Relaxed structures from a DFT study of interstitial O in a stack of amorphous HfO2 between Pt(111) electrodes

They can include metastable forms and reference structures, such as a clean host or a free molecule. Learned potentials proposed many of the starting structures, and made any amorphous part.

A periodic cell (Hf46O93Pt75), relaxed in r2SCAN:
214
Lattice="10.0476 0 0 0.3865 10.0402 0 -0.5314 -0.224 28.2501" pbc="T T T"
Pt 1.605 7.97 0.021
Pt 4.279 8.538 0.032
Pt 4.614 1.27 0.149
Pt 2.759 3.216 0.095
Pt 5.398 3.863 0.12
Pt 6.223 6.459 0.062
Pt 3.551 5.902 0.201
Pt 8.927 1.48 2.103
Pt 8.564 8.893 2.15
Pt 7.059 3.521 2.237
Pt 7.822 6.172 2.23
Pt 5.863 8.174 2.244
Pt 6.243 0.852 2.28
Pt 9.764 4.162 2.263
Pt 0.433 6.832 2.271
Pt 1.185 9.526 2.294
Pt 3.487 0.116 2.358
Pt 1.563 2.135 2.35
Pt 4.276 2.833 2.424
Pt 2.37 4.837 2.437
Pt 5.088 5.506 2.419
Pt 3.114 7.531 2.422
Pt 7.828 0.335 4.463
Pt 0.422 1.07 4.543
Pt 5.896 2.36 4.503
Pt 8.592 3.033 4.473
Pt 6.694 5.057 4.525
Pt 7.428 7.715 4.498
Pt 10.087 8.396 4.549
Pt 5.472 9.703 4.508
Pt 3.123 1.728 4.599
Pt 1.199 3.792 4.628
Pt 3.913 4.441 4.644
Pt 9.353 5.729 4.568
Pt 4.695 7.086 4.616
Pt 1.948 6.452 4.715
Pt 2.698 9.085 4.668
Pt 4.754 1.22 6.71
Pt 7.467 1.922 6.715
Pt 5.545 3.909 6.71
Pt 7.082 9.289 6.75
Pt 9.367 -0.035 6.831
Pt 2.764 3.336 6.828
Pt 8.22 4.645 6.817
Pt 6.269 6.613 6.803
Pt 8.973 7.334 6.833
Pt 4.335 8.646 6.845
Pt 1.996 0.637 6.858
Pt 0.064 2.661 6.851
Pt 3.554 6.003 6.921
Pt 0.826 5.327 7.022
Pt 1.564 8.014 7.043
Pt 4.39 2.766 8.921
Pt 7.106 3.43 9.044
Pt 5.241 5.431 9.023
Pt 3.654 0.216 9.102
Pt 6.32 0.817 9.05
Pt 1.673 2.251 9.106
Pt 7.833 6.267 9.122
Pt 5.952 8.233 9.117
Pt 8.967 1.512 9.178
Pt 2.411 4.92 9.188
Pt 3.227 7.638 9.174
Pt 9.707 4.2 9.28
Pt 0.417 6.932 9.335
Pt 8.597 8.917 9.289
Pt 1.28 9.681 9.272
O 5.309 4.692 11.002
O 2.847 5.033 11.193
O 3.238 7.812 11.235
O 0.95 0.097 11.343
O 9.3 4.248 11.318
O 10.016 6.791 11.449
Hf 3.862 3.112 11.478
Hf 4.852 6.664 11.567
Hf 8.99 0.796 11.802
Hf 7.197 4.069 11.795
O 3.746 0.995 11.884
Hf 1.398 8.165 12.028
O 5.852 8.351 11.989
O 7.16 -0.037 12.121
Hf 7.94 7.936 12.064
Hf 1.004 4.897 12.202
O 6.993 6.076 12.246
O 7.973 2.36 12.525
O 2.182 3.117 12.599
O 5.454 2.947 12.691
O 9.646 8.969 12.897
Hf 5.282 0.174 13.064
O 0.127 1.648 13.232
Hf 2.084 1.13 13.316
O 1.846 6.499 13.262
O 4.642 6.371 13.517
O 2.189 9.053 13.683
O 7.267 4.22 13.987
O 0.111 4.437 13.963
O 7.778 7.672 14.06
O 3.981 1.516 14.305
Hf 8.843 2.775 14.399
O 4.66 9.062 14.413
Hf 6.5 6.074 14.547
Hf 3.264 7.471 14.6
O 6.412 0.893 14.668
Hf 5.566 2.841 14.81
Hf 9.411 8.826 15.068
O 8.934 0.917 15.33
O 1.821 1.251 15.325
O 0.282 7.114 15.446
O 5.062 4.576 15.546
Hf 0.797 5.3 15.734
O 2.716 5.759 15.8
O 5.315 6.989 16.036
Hf 3.698 0.226 16.086
O 7.321 2.865 16.11
O 9.801 3.382 16.174
O 7.676 5.998 16.244
O 3.093 8.394 16.394
O 7.945 8.873 16.364
O 4.893 1.921 16.633
O 0.524 9.339 16.731
Hf 7.023 0.792 16.769
Hf 0.453 1.385 16.851
Hf 4.239 5.586 17.222
O 5.683 9.525 17.2
Hf 8.209 4.404 17.362
Hf 6.73 7.644 17.471
O 2.154 0.478 17.707
O 0.224 5.242 17.713
O 8.749 1.212 17.875
Hf 1.772 8.405 17.966
O 3.255 3.979 18.141
O 6.006 4.396 18.055
Hf 4.865 2.685 18.524
O 2.55 6.485 18.521
O 0.93 2.642 18.595
O 5.109 6.839 18.721
O 6.572 1.54 18.829
O 7.736 6.222 18.811
O 7.534 8.773 18.981
O 8.303 3.787 19.219
Hf 1.486 4.566 19.268
O 4.141 1.021 19.364
O 0.347 8.055 19.504
Hf 2.173 1.239 19.661
O 2.741 8.935 19.677
Hf 8.626 1.87 19.803
O 0.249 0.605 20.088
Hf 6.53 4.874 20.098
Hf 5.93 -0.06 20.168
Hf 8.668 7.384 20.23
O 4.914 3.632 20.332
Hf 3.726 7.147 20.288
O 2.252 2.976 20.781
O 0.13 5.446 20.814
O 2.656 5.434 20.891
O 7.53 0.848 21.122
O 4.934 8.64 21.206
Hf 1.182 9.058 21.25
O 7.228 3.447 21.382
O 5.123 5.951 21.367
O 7.411 8.496 21.357
O 9.593 2.633 21.511
O 7.707 5.956 21.483
O 2.329 0.504 21.705
O 5.104 1.092 21.698
Hf 3.793 3.983 22.006
O 2.504 7.692 22
O 9.886 7.824 22.14
Hf 8.855 4.371 22.296
Hf 1.272 6.109 22.479
Hf 6.27 7.318 22.473
Hf 1.077 1.991 22.64
Hf 6.687 1.923 22.718
Hf 3.931 -0.054 22.902
O 0.261 0.087 22.975
O 0.881 4.095 22.993
O 2.95 2.556 23.286
O 5.397 3.553 23.269
O 2.957 5.257 23.582
O 9.443 5.848 23.67
O 4.914 8.226 23.773
O 8.031 0.906 23.94
O 7.912 3.384 23.9
O 5.369 0.873 24.032
O 7.474 8.243 23.984
Hf 9.265 9.072 24.013
O 6.37 5.983 24.067
O 0.609 2.364 24.723
O 2.93 0.272 24.828
Hf 2.25 3.818 24.822
O 0.725 7.799 24.92
Hf 6.13 4.275 25.061
Hf 8.756 2.098 25.425
Hf 5.978 7.644 25.466
Hf 9.491 6.052 25.588
O 4.111 3.304 25.651
Hf 4.702 1.27 25.807
Hf 2.085 9.062 25.837
O 9.4 0.038 25.858
O 6.601 2.235 26.005
O 1.078 4.969 26.041
O 8.148 4.427 26.072
O 8.041 7.315 26.216
O 3.725 8.022 26.24
O 5.521 5.835 26.339
O 6.103 9.529 26.275
Pt 8.908 -0.199 27.964
Pt 6.952 1.855 28.103
Pt -0.367 2.391 28.138
Pt 1.497 0.372 28.188
Pt 7.849 4.457 28.15
Pt 0.467 5.051 28.238
Pt 8.386 7.189 28.211
Pt 6.457 9.2 28.244

A periodic cell (Hf46O93Pt75), relaxed in r2SCAN:
214
Lattice="10.0476 0 0 0.3865 10.0402 0 -0.5314 -0.224 28.2501" pbc="T T T"
Pt 1.03 5.3 0.009
Pt 6.267 6.492 0.029
Pt 1.64 7.989 0.015
Pt 4.318 8.56 0.026
Pt 2.79 3.24 0.111
Pt 5.428 3.896 0.118
Pt 4.647 1.294 0.154
Pt 3.586 5.929 0.203
Pt 8.969 1.492 2.122
Pt 8.615 8.899 2.098
Pt 7.1 3.55 2.234
Pt 7.872 6.211 2.189
Pt 5.904 8.197 2.234
Pt 6.287 0.865 2.271
Pt 9.799 4.19 2.273
Pt 0.471 6.86 2.26
Pt 1.233 9.545 2.309
Pt 3.534 0.137 2.37
Pt 1.604 2.159 2.371
Pt 4.318 2.861 2.428
Pt 2.41 4.867 2.449
Pt 5.131 5.541 2.409
Pt 3.151 7.559 2.428
Pt 7.867 0.349 4.453
Pt 5.935 2.38 4.5
Pt 8.627 3.055 4.475
Pt 6.736 5.088 4.508
Pt 7.472 7.742 4.474
Pt 10.126 8.425 4.542
Pt 5.511 9.725 4.511
Pt 0.464 1.096 4.564
Pt 3.164 1.755 4.609
Pt 1.236 3.823 4.634
Pt 3.954 4.476 4.643
Pt 9.39 5.76 4.558
Pt 4.733 7.116 4.619
Pt 1.982 6.483 4.726
Pt 2.738 9.109 4.694
Pt 4.787 1.242 6.715
Pt 7.498 1.95 6.711
Pt 5.575 3.946 6.7
Pt 7.115 9.315 6.744
Pt 9.401 -0.008 6.835
Pt 2.797 3.375 6.83
Pt 8.248 4.682 6.803
Pt 6.299 6.649 6.795
Pt 9.006 7.364 6.819
Pt 2.032 0.667 6.878
Pt 0.095 2.697 6.852
Pt 3.577 6.04 6.928
Pt 4.361 8.673 6.873
Pt 0.855 5.359 7.029
Pt 1.588 8.042 7.074
Pt 4.424 2.802 8.906
Pt 7.123 3.472 9.018
Pt 5.258 5.489 9.01
Pt 3.68 0.254 9.136
Pt 6.35 0.855 9.05
Pt 1.697 2.285 9.106
Pt 7.852 6.316 9.11
Pt 5.974 8.279 9.121
Pt 8.999 1.542 9.166
Pt 2.415 4.965 9.208
Pt 3.253 7.671 9.212
Pt 9.715 4.241 9.267
Pt 8.619 8.954 9.279
Pt 1.316 9.712 9.304
Pt 0.441 6.989 9.359
O 5.281 4.739 10.944
O 2.82 5.063 11.237
O 9.24 4.296 11.283
O 3.214 7.823 11.266
O 0.961 0.102 11.414
Hf 3.808 3.147 11.437
O 9.968 6.806 11.479
Hf 4.801 6.653 11.661
Hf 8.949 0.728 11.797
Hf 7.144 4.065 11.781
O 3.773 1 11.87
Hf 1.369 8.144 12.12
O 5.857 8.297 12.078
O 7.552 9.897 12.123
Hf 0.925 4.886 12.197
Hf 7.992 7.859 12.174
O 6.937 6.035 12.317
O 7.948 2.344 12.392
O 2.061 3.067 12.482
O 5.32 3.133 12.715
O 9.66 8.94 12.995
Hf 5.263 0.125 13.083
Hf 1.985 1.124 13.188
O 0.004 1.571 13.288
O 1.783 6.468 13.313
O 4.595 6.38 13.609
O 2.291 9.061 13.694
O 0.036 4.402 13.936
O 7.213 4.117 13.997
O 7.953 7.447 14.133
O 6.568 1.185 14.345
O 3.899 1.535 14.284
Hf 8.645 2.608 14.407
O 4.71 9.078 14.511
Hf 6.49 5.983 14.576
Hf 3.209 7.485 14.713
Hf 5.47 2.802 14.792
O 1.691 1.288 15.225
Hf 9.266 8.752 15.399
O 8.839 0.839 15.501
O 5.092 4.551 15.614
Hf 0.815 5.264 15.648
O 0.676 7.227 15.576
O 2.748 5.677 15.826
Hf 3.336 0.323 15.973
O 7.367 9.08 15.975
O 5.454 6.97 16.135
O 7.249 2.831 16.202
O 9.736 3.366 16.154
O 7.76 5.814 16.189
O 3.058 8.432 16.489
O 4.985 1.523 16.651
O 0.761 9.516 16.807
Hf 7.06 0.826 16.923
Hf 0.436 1.487 16.92
Hf 4.304 5.595 17.281
O 9.042 7.867 17.296
Hf 8.183 4.303 17.373
Hf 6.979 7.557 17.458
O 2.372 1.055 17.607
O 0.361 5.332 17.664
Hf 1.134 7.809 17.72
O 8.751 1.191 18.003
O 3.252 3.918 18.121
O 5.987 4.346 18.089
O 6.62 9.342 18.297
Hf 4.793 2.58 18.502
O 2.574 6.376 18.54
O 0.789 2.661 18.7
O 5.139 6.834 18.733
O 7.724 6.187 18.892
O 6.585 1.718 18.972
O 8.366 3.833 19.274
Hf 1.587 4.475 19.277
O 4.16 0.933 19.413
Hf 2.143 1.112 19.628
O 0.323 7.937 19.593
O 2.607 8.908 19.553
Hf 8.601 1.908 19.931
Hf 6.504 4.767 20.125
Hf 5.893 -0.054 20.199
O 0.218 0.592 20.172
Hf 3.669 7.199 20.181
O 4.887 3.557 20.311
Hf 8.853 6.982 20.391
O 2.289 2.875 20.761
O 7.343 8.224 20.811
O 0.126 5.374 20.904
O 2.651 5.38 20.909
O 7.549 0.685 21.196
O 4.924 8.67 21.224
Hf 1.162 9.011 21.248
O 5.106 5.918 21.309
O 7.286 3.291 21.355
O 9.6 2.548 21.643
O 7.673 5.788 21.625
O 2.334 0.417 21.721
O 5.096 1.127 21.727
Hf 3.805 3.916 21.989
O 2.501 7.646 21.96
O 9.867 7.766 22.193
Hf 6.246 7.3 22.348
Hf 8.889 4.281 22.408
Hf 1.35 6.061 22.563
Hf 1.12 1.89 22.682
Hf 6.72 1.842 22.753
Hf 3.938 -0.05 22.92
O 0.951 4.033 23.014
O 0.296 -0.007 23.056
O 5.441 3.538 23.238
O 2.995 2.484 23.295
O 3.007 5.217 23.608
O 9.502 5.777 23.736
O 4.9 8.195 23.731
O 7.451 8.311 23.709
O 7.911 3.326 23.949
O 8.07 0.839 24.013
O 6.348 5.999 24.012
O 5.404 0.846 24.056
Hf 9.281 8.982 24.069
O 0.633 2.319 24.75
Hf 2.29 3.767 24.834
O 2.96 0.274 24.854
O 0.82 7.736 24.907
Hf 6.151 4.288 25.026
Hf 6.008 7.652 25.374
Hf 8.792 2.025 25.472
O 4.176 3.305 25.64
Hf 9.556 6.013 25.658
Hf 4.748 1.267 25.828
Hf 2.109 9.049 25.835
O 9.494 -0.006 25.903
O 6.645 2.231 26.035
O 8.138 7.449 26
O 8.157 4.476 26.076
O 1.166 4.929 26.051
O 3.764 8.025 26.24
O 6.148 9.518 26.244
O 5.582 5.876 26.307
Pt 8.941 -0.172 27.976
Pt 6.968 1.879 28.123
Pt 7.881 4.509 28.149
Pt 8.412 7.275 28.079
Pt 1.535 0.391 28.218
Pt -0.343 2.417 28.172
Pt 6.473 9.208 28.215

A periodic cell (Hf46O92Pt75), relaxed in r2SCAN:
213
Lattice="10.0476 0 0 0.3865 10.0402 0 -0.5314 -0.224 28.2501" pbc="T T T"
Pt 1.056 5.362 0.007
Pt 6.317 6.537 0.017
Pt 4.692 1.334 0.142
Pt 2.833 3.292 0.082
Pt 5.483 3.937 0.136
Pt 3.621 5.966 0.189
Pt 8.989 1.466 2.059
Pt 8.621 8.865 2.087
Pt 7.893 6.192 2.193
Pt 0.494 6.864 2.236
Pt 5.924 8.184 2.222
Pt 3.554 0.129 2.331
Pt 6.309 0.842 2.267
Pt 1.627 2.154 2.336
Pt 7.125 3.525 2.251
Pt 9.82 4.177 2.265
Pt 1.247 9.539 2.262
Pt 4.341 2.856 2.421
Pt 2.433 4.864 2.438
Pt 5.154 5.535 2.41
Pt 3.167 7.554 2.404
Pt 7.882 0.325 4.444
Pt 0.476 1.076 4.523
Pt 5.952 2.352 4.5
Pt 8.649 3.023 4.467
Pt 6.751 5.057 4.523
Pt 7.474 7.712 4.486
Pt 10.133 8.402 4.512
Pt 5.519 9.703 4.496
Pt 3.178 1.735 4.587
Pt 1.257 3.8 4.616
Pt 3.974 4.454 4.641
Pt 9.402 5.731 4.554
Pt 4.74 7.095 4.611
Pt 1.994 6.466 4.715
Pt 2.742 9.094 4.654
Pt 4.802 1.232 6.703
Pt 7.517 1.942 6.715
Pt 5.592 3.922 6.714
Pt 9.411 -0.021 6.812
Pt 2.04 0.653 6.845
Pt 0.11 2.675 6.837
Pt 2.814 3.352 6.824
Pt 8.264 4.666 6.821
Pt 6.315 6.627 6.803
Pt 9.019 7.35 6.817
Pt 4.377 8.656 6.844
Pt 7.13 9.304 6.752
Pt 3.593 6.018 6.923
Pt 0.869 5.337 7.019
Pt 1.601 8.031 7.047
Pt 4.431 2.785 8.924
Pt 6.364 0.842 9.045
Pt 5.294 5.471 9.022
Pt 3.696 0.237 9.09
Pt 1.711 2.28 9.102
Pt 7.145 3.457 9.057
Pt 7.89 6.319 9.144
Pt 5.996 8.255 9.126
Pt 9.022 1.543 9.183
Pt 2.431 4.955 9.202
Pt 3.272 7.665 9.197
Pt 9.742 4.248 9.271
Pt 0.48 6.995 9.346
Pt 8.653 8.958 9.33
Pt 1.331 9.71 9.283
O 5.284 4.705 10.998
O 2.827 5.08 11.245
O 9.272 4.259 11.319
O 3.23 7.844 11.292
O 0.966 0.17 11.462
Hf 3.811 3.152 11.456
O 10.022 6.814 11.505
Hf 4.805 6.651 11.551
Hf 7.165 4.075 11.725
Hf 8.926 0.822 11.778
O 3.721 1.006 11.872
Hf 7.949 7.952 11.937
O 7.111 -0.043 12.107
Hf 1.393 8.202 12.07
O 5.833 8.297 12.074
Hf 0.938 4.929 12.207
O 7.044 6.057 12.26
O 7.874 2.385 12.51
O 2.082 3.116 12.553
O 5.312 3.039 12.765
O 9.628 9.007 12.908
Hf 5.223 0.124 13.053
Hf 1.962 1.162 13.183
O -0.01 1.662 13.285
O 1.836 6.525 13.31
O 4.676 6.26 13.551
O 2.279 9.072 13.745
O -0.019 4.452 13.967
O 7.822 7.689 13.996
O 7.078 4.192 14.112
O 3.848 1.459 14.281
Hf 8.684 2.736 14.416
Hf 6.629 6.155 14.437
O 4.737 9.004 14.527
O 6.396 0.979 14.568
Hf 3.293 7.397 14.59
Hf 5.443 2.753 14.841
Hf 9.314 8.82 15.059
O 1.656 1.285 15.291
O 8.798 0.905 15.423
O 0.208 7.135 15.457
Hf 0.675 5.311 15.733
O 2.624 5.749 15.796
Hf 3.319 0.253 15.917
O 5.315 6.695 16.026
O 7.154 2.812 16.242
O 9.666 3.353 16.179
O 4.533 3.851 16.224
O 7.731 5.93 16.185
O 7.763 8.786 16.319
O 3.102 8.329 16.426
O 4.898 1.295 16.692
O 0.442 9.326 16.725
Hf 7.009 0.718 16.878
Hf 0.323 1.391 16.894
Hf 4.013 5.572 17.298
Hf 8.148 4.361 17.384
Hf 6.646 7.422 17.503
O 2.049 0.471 17.669
O 0.18 5.221 17.719
O 8.679 1.126 17.996
Hf 1.701 8.408 17.967
O 6.053 4.491 18.131
O 6.385 9.292 18.217
Hf 4.848 2.753 18.253
O 3.16 4.016 18.363
O 0.88 2.633 18.579
O 2.437 6.485 18.564
O 4.976 6.882 18.665
O 7.752 6.326 18.796
O 6.531 1.717 18.881
O 4.077 1.143 19.268
O 8.373 3.849 19.266
Hf 1.41 4.536 19.348
O 0.255 8.086 19.456
Hf 2.142 1.266 19.654
O 2.673 8.958 19.661
Hf 8.547 1.904 19.923
Hf 5.785 0.028 20.122
O 0.194 0.632 20.103
Hf 6.491 4.754 20.157
O 4.876 3.583 20.266
Hf 3.642 7.149 20.313
Hf 8.869 7.082 20.357
O 7.29 8.277 20.715
O 2.166 2.978 20.804
O 0.103 5.466 20.905
O 2.611 5.438 20.951
O 7.469 0.711 21.143
O 4.879 8.69 21.198
O 7.274 3.296 21.336
O 5.093 5.954 21.283
Hf 1.106 9.101 21.261
O 9.589 2.603 21.589
O 7.659 5.84 21.565
O 2.284 0.508 21.691
O 5.026 1.154 21.677
Hf 3.773 3.952 21.955
O 2.436 7.72 21.982
O 9.784 7.862 22.137
Hf 6.264 7.365 22.319
Hf 8.866 4.337 22.395
Hf 6.672 1.855 22.746
Hf 1.078 1.97 22.701
Hf 1.31 6.162 22.741
Hf 3.887 -0.027 22.914
O 0.235 0.064 23.01
O 0.889 4.115 23.035
O 5.426 3.567 23.191
O 2.961 2.545 23.272
O 3 5.254 23.614
O 7.408 8.391 23.642
O 9.413 5.857 23.723
O 4.872 8.213 23.692
O 7.901 3.332 23.908
O 8.029 0.84 23.997
O 5.351 0.869 24.016
O 6.348 6.036 23.968
Hf 9.258 8.975 24.067
O 0.612 2.366 24.745
O 0.954 7.718 24.663
O 2.92 0.283 24.809
Hf 2.299 3.796 24.857
Hf 6.133 4.319 24.999
Hf 5.989 7.691 25.345
Hf 8.776 2.009 25.456
O 4.189 3.336 25.603
Hf 9.466 5.957 25.685
O -0.477 -0.027 25.82
Hf 4.767 1.298 25.832
Hf 2.128 8.995 25.779
O 8.219 7.559 25.878
O 6.629 2.265 25.98
O 8.12 4.471 26.044
O 1.173 5.026 25.957
O 3.833 8.041 26.191
O 6.176 9.553 26.204
O 5.631 5.909 26.285
Pt 9.007 -0.089 27.923
Pt 8.48 7.373 28.014
Pt 7.022 1.903 28.092
Pt -0.294 2.481 28.13
Pt 1.588 0.431 28.175
Pt 7.911 4.555 28.159
Pt 1.154 7.807 28.191
Pt 3.831 8.376 28.24
Pt 6.522 9.246 28.186

A periodic cell (Hf46O93Pt75), relaxed in HSE06:
214
Lattice="10.0476 0 0 0.3865 10.0402 0 -0.5314 -0.224 28.2501" pbc="T T T"
Pt 2.807 3.172 0.125
Pt 6.257 6.427 0.083
Pt 1.635 7.954 0.102
Pt 4.336 8.512 0.054
Pt 4.651 1.268 0.186
Pt 5.48 3.838 0.183
Pt 3.597 5.86 0.255
Pt 8.937 1.479 2.032
Pt 8.599 8.887 2.116
Pt 9.785 4.144 2.222
Pt 7.85 6.129 2.248
Pt 5.917 8.184 2.234
Pt 6.277 0.857 2.265
Pt 1.556 2.135 2.323
Pt 7.076 3.481 2.277
Pt 0.449 6.794 2.304
Pt 1.195 9.508 2.329
Pt 3.505 0.129 2.39
Pt 2.41 4.857 2.443
Pt 4.264 2.827 2.456
Pt 5.134 5.508 2.456
Pt 3.149 7.559 2.478
Pt 7.847 0.334 4.409
Pt 8.597 3.026 4.441
Pt 0.408 1.099 4.48
Pt 5.849 2.329 4.516
Pt 6.716 5.02 4.55
Pt 7.471 7.691 4.479
Pt 5.479 9.701 4.487
Pt 3.069 1.747 4.607
Pt 1.232 3.845 4.58
Pt 9.37 5.688 4.587
Pt 4.749 7.109 4.614
Pt 10.084 8.376 4.57
Pt 3.937 4.481 4.661
Pt 2.678 9.103 4.73
Pt 1.975 6.49 4.755
Pt 4.725 1.202 6.694
Pt 7.458 1.933 6.672
Pt 5.541 3.898 6.711
Pt 7.086 9.285 6.691
Pt 9.357 -0.003 6.779
Pt 0.054 2.704 6.773
Pt 2.762 3.398 6.81
Pt 8.234 4.672 6.822
Pt 6.283 6.598 6.796
Pt 8.989 7.359 6.839
Pt 4.328 8.634 6.838
Pt 1.969 0.654 6.859
Pt 3.563 6.039 6.948
Pt 0.837 5.356 7.042
Pt 1.546 8.03 7.11
Pt 4.375 2.772 8.895
Pt 6.332 0.839 9.005
Pt 1.656 2.288 9.021
Pt 7.12 3.449 8.994
Pt 5.258 5.428 9.016
Pt 3.693 0.231 9.072
Pt 8.97 1.537 9.117
Pt 7.848 6.344 9.114
Pt 5.947 8.259 9.063
Pt 2.36 4.961 9.222
Pt 3.222 7.651 9.217
Pt 9.683 4.271 9.28
Pt 8.594 8.961 9.268
Pt 1.304 9.731 9.281
Pt 0.438 7.023 9.386
O 5.327 4.7 10.949
O 2.867 5.035 11.191
O 3.258 7.833 11.235
O 0.928 0.105 11.304
O 9.303 4.259 11.29
O 10.024 6.798 11.424
Hf 3.869 3.114 11.453
Hf 4.86 6.662 11.561
Hf 8.979 0.797 11.778
Hf 7.202 4.079 11.781
O 3.754 1.013 11.893
Hf 1.401 8.175 12.014
O 5.856 8.349 11.995
O 7.159 -0.038 12.126
Hf 7.928 7.942 12.06
Hf 1.015 4.898 12.185
O 6.981 6.078 12.239
O 7.972 2.367 12.502
O 2.174 3.108 12.557
O 5.442 3.002 12.687
O 9.645 8.968 12.88
Hf 5.274 0.167 13.062
O 0.116 1.631 13.219
O 1.842 6.51 13.241
Hf 2.087 1.145 13.314
O 4.638 6.379 13.511
O 2.199 9.064 13.655
O 0.126 4.426 13.948
O 7.28 4.223 13.976
O 7.779 7.667 14.052
O 3.98 1.521 14.303
Hf 8.841 2.77 14.384
O 4.65 9.069 14.415
Hf 6.491 6.071 14.548
Hf 3.259 7.475 14.591
O 6.406 0.908 14.655
Hf 5.559 2.844 14.805
Hf 9.4 8.818 15.062
O 8.924 0.916 15.331
O 1.82 1.254 15.324
O 0.27 7.105 15.435
O 5.07 4.586 15.539
Hf 0.788 5.294 15.724
O 2.706 5.762 15.791
O 5.306 6.991 16.031
Hf 3.691 0.226 16.081
O 7.313 2.867 16.105
O 9.789 3.381 16.16
O 7.66 5.998 16.249
O 3.08 8.398 16.385
O 7.943 8.874 16.366
O 4.881 1.927 16.63
O 0.517 9.332 16.72
Hf 7.02 0.796 16.761
Hf 0.441 1.376 16.844
Hf 4.231 5.589 17.214
O 5.684 9.531 17.179
Hf 8.195 4.405 17.363
Hf 6.716 7.649 17.469
O 2.134 0.465 17.71
O 0.218 5.225 17.705
O 8.746 1.21 17.879
Hf 1.762 8.405 17.964
O 3.253 3.984 18.139
O 5.993 4.398 18.061
Hf 4.863 2.684 18.525
O 2.54 6.487 18.522
O 0.936 2.63 18.587
O 5.091 6.846 18.706
O 6.561 1.527 18.821
O 7.723 6.218 18.819
O 7.504 8.76 18.993
O 8.28 3.775 19.217
Hf 1.487 4.552 19.261
O 4.134 1.022 19.364
O 0.33 8.067 19.506
Hf 2.166 1.224 19.664
O 2.725 8.93 19.681
Hf 8.612 1.864 19.806
O 0.243 0.615 20.12
Hf 6.523 4.873 20.103
Hf 5.916 -0.062 20.181
Hf 8.654 7.385 20.236
O 4.906 3.629 20.335
Hf 3.72 7.144 20.29
O 2.238 2.961 20.782
O 0.122 5.43 20.812
O 2.654 5.418 20.885
O 7.503 0.859 21.121
O 4.926 8.634 21.222
Hf 1.174 9.048 21.258
O 7.211 3.459 21.398
O 5.124 5.96 21.356
O 7.404 8.496 21.37
O 9.559 2.633 21.519
O 7.701 5.957 21.49
O 2.319 0.49 21.718
O 5.09 1.082 21.713
Hf 3.777 3.965 22.01
O 2.493 7.672 21.989
O 9.888 7.807 22.143
Hf 8.84 4.37 22.311
Hf 1.263 6.088 22.456
Hf 6.264 7.317 22.486
Hf 1.05 1.978 22.63
Hf 6.668 1.929 22.727
Hf 3.925 -0.053 22.924
O 0.251 0.071 22.985
O 0.861 4.077 22.988
O 2.919 2.544 23.29
O 5.371 3.554 23.279
O 2.927 5.235 23.582
O 9.465 5.836 23.692
O 4.929 8.236 23.791
O 8.024 0.912 23.941
O 7.878 3.388 23.911
O 5.348 0.897 24.049
O 7.49 8.214 24.005
Hf 9.258 9.082 24.043
O 6.337 5.979 24.085
O 0.584 2.358 24.718
Hf 2.223 3.796 24.82
O 2.932 0.246 24.871
O 0.705 7.815 24.989
Hf 6.107 4.271 25.079
Hf 8.73 2.111 25.433
Hf 5.991 7.623 25.488
Hf 9.497 6.052 25.609
O 4.069 3.282 25.652
Hf 4.683 1.26 25.834
O 9.317 0.044 25.905
Hf 2.123 9.02 25.896
O 6.581 2.241 26.031
O 8.145 4.411 26.081
O 1.066 4.946 26.111
O 8.034 7.273 26.249
O 3.738 7.981 26.285
O 6.098 9.52 26.275
O 5.535 5.818 26.378
Pt 9.31 9.812 27.927
Pt 7.021 1.849 28.059
Pt -0.31 2.359 28.1
Pt 7.931 4.436 28.124
Pt 1.524 0.333 28.229
Pt 0.539 5.019 28.215
Pt 8.382 7.159 28.215
Pt 6.468 9.2 28.209
